Relaxed crystal structures

Mn4CrO8 (C2/m), relaxed in r2SCAN+U:
{"group": "C2/m", "cell": {"a": 10.296, "b": 5.716, "c": 6.033, "beta": 123.01}, "sites": [["Mn", "2a", 0, 0, 0], ["Mn", "2d", 0, 0.5, 0.5], ["Mn", "4e", 0.25, 0.25, 0], ["Cr", "2b", 0, 0.5, 0], ["O", "4i", 0.2573, 0, 0.2159], ["O", "4i", 0.2691, 0, 0.8101], ["O", "8j", 0.0279, 0.2484, 0.8044]]}

Cu2MgMn2O6 (C2/m), relaxed in r2SCAN+U:
{"group": "C2/m", "cell": {"a": 5.1, "b": 8.77, "c": 5.976, "beta": 109.29}, "sites": [["Mg", "2a", 0, 0, 0], ["Mn", "4g", 0, 0.3393, 0], ["Cu", "4h", 0, 0.1835, 0.5], ["O", "4i", 0.4197, 0, 0.1724], ["O", "8j", 0.8926, 0.1764, 0.1784]]}

CuMn2AlO6 (C2/m), relaxed in r2SCAN+U:
{"group": "C2/m", "cell": {"a": 4.956, "b": 8.585, "c": 5.661, "beta": 100.11}, "sites": [["Al", "2a", 0, 0, 0], ["Mn", "4g", 0, 0.3282, 0], ["Cu", "2d", 0, 0.5, 0.5], ["O", "4i", 0.3694, 0, 0.1786], ["O", "8j", 0.866, 0.1649, 0.1691]]}

CuMn2CrO6 (C2/m), relaxed in r2SCAN+U:
{"group": "C2/m", "cell": {"a": 5.034, "b": 8.751, "c": 5.707, "beta": 101.3}, "sites": [["Cr", "2a", 0, 0, 0], ["Mn", "4g", 0, 0.328, 0], ["Cu", "2d", 0, 0.5, 0.5], ["O", "4i", 0.3832, 0, 0.1784], ["O", "8j", 0.8664, 0.1704, 0.1706]]}

CuMn2CrO6 (C2/m), relaxed in r2SCAN:
{"group": "C2/m", "cell": {"a": 5.017, "b": 8.648, "c": 5.703, "beta": 101.3}, "sites": [["Cr", "2a", 0, 0, 0], ["Mn", "4g", 0, 0.3266, 0], ["Cu", "2d", 0, 0.5, 0.5], ["O", "4i", 0.3832, 0, 0.1779], ["O", "8j", 0.864, 0.1706, 0.1721]]}

CuMn2AlO6 (C2/c), relaxed in r2SCAN+U:
{"group": "C2/c", "cell": {"a": 5.098, "b": 8.549, "c": 10.295, "beta": 106.44}, "sites": [["Cu", "4a", 0, 0, 0], ["Mn", "4e", 0, 0.8713, 0.25], ["Mn", "4e", 0, 0.5441, 0.25], ["Al", "4e", 0, 0.2066, 0.25], ["O", "8f", 0.1832, 0.0377, 0.3612], ["O", "8f", 0.7313, 0.8778, 0.348], ["O", "8f", 0.2302, 0.7075, 0.3426]]}

CuMn2GaO6 (C2/c), relaxed in r2SCAN+U:
{"group": "C2/c", "cell": {"a": 5.171, "b": 8.702, "c": 10.346, "beta": 106.22}, "sites": [["Cu", "4a", 0, 0, 0], ["Mn", "4e", 0, 0.8757, 0.25], ["Mn", "4e", 0, 0.5491, 0.25], ["Ga", "4e", 0, 0.2101, 0.25], ["O", "8f", 0.1853, 0.0354, 0.3632], ["O", "8f", 0.7357, 0.8878, 0.3482], ["O", "8f", 0.2204, 0.7119, 0.343]]}

CuMnTiO4 (Imma), relaxed in r2SCAN+U:
{"group": "Imma", "cell": {"a": 5.883, "b": 5.824, "c": 8.9}, "sites": [["Cu", "4e", 0, 0.25, 0.8879], ["Mn", "4b", 0, 0, 0.5], ["Ti", "4c", 0.25, 0.25, 0.25], ["O", "8h", 0, 0.473, 0.2489], ["O", "8i", 0.276, 0.25, 0.0234]]}

CuMn2AlO6 (Ibca), relaxed in r2SCAN+U:
{"group": "Ibca", "cell": {"a": 9.326, "b": 9.171, "c": 9.111}, "sites": [["Mn", "8a", 0, 0, 0], ["Cu", "8c", 0.2771, 0, 0.25], ["Mn", "8d", 0.25, 0.2821, 0], ["Al", "8e", 0, 0.25, 0.2923], ["O", "16f", 0.1235, 0.1444, 0.9235], ["O", "16f", 0.132, 0.9058, 0.1329], ["O", "16f", 0.9198, 0.1291, 0.1465]]}

CuMn2AlO6 (P-1), relaxed in r2SCAN+U:
{"group": "P-1", "cell": {"a": 4.949, "b": 4.998, "c": 10.177, "alpha": 78.89, "beta": 79.67, "gamma": 61.66}, "sites": [["Cu", "1a", 0, 0, 0], ["Cu", "1f", 0.5, 0, 0.5], ["Mn", "2i", 0.0949, 0.8311, 0.7423], ["Mn", "2i", 0.244, 0.496, 0.2516], ["Al", "2i", 0.4142, 0.174, 0.7587], ["O", "2i", 0.0655, 0.479, 0.8425], ["O", "2i", 0.163, 0.1583, 0.6397], ["O", "2i", 0.2476, 0.1197, 0.3476], ["O", "2i", 0.2517, 0.8697, 0.1538], ["O", "2i", 0.343, 0.8472, 0.8597], ["O", "2i", 0.4426, 0.5274, 0.6571]]}

CuMn2AlO6 (P1), relaxed in r2SCAN+U:
{"group": "P1", "cell": {"a": 4.795, "b": 4.932, "c": 5.179, "alpha": 64.57, "beta": 88.87, "gamma": 62.38}, "sites": [["Cu", "1a", 0, 0, 0], ["Mn", "1a", 0.2836, 0.4411, 0.8738], ["Mn", "1a", 0.4909, 0.0289, 0.4631], ["Al", "1a", 0.7992, 0.4122, 0.3997], ["O", "1a", 0.0908, 0.2312, 0.1854], ["O", "1a", 0.1913, 0.2272, 0.673], ["O", "1a", 0.4424, 0.4727, 0.1957], ["O", "1a", 0.548, 0.5803, 0.6461], ["O", "1a", 0.7192, 0.8641, 0.2136], ["O", "1a", 0.8584, 0.9541, 0.6642]]}
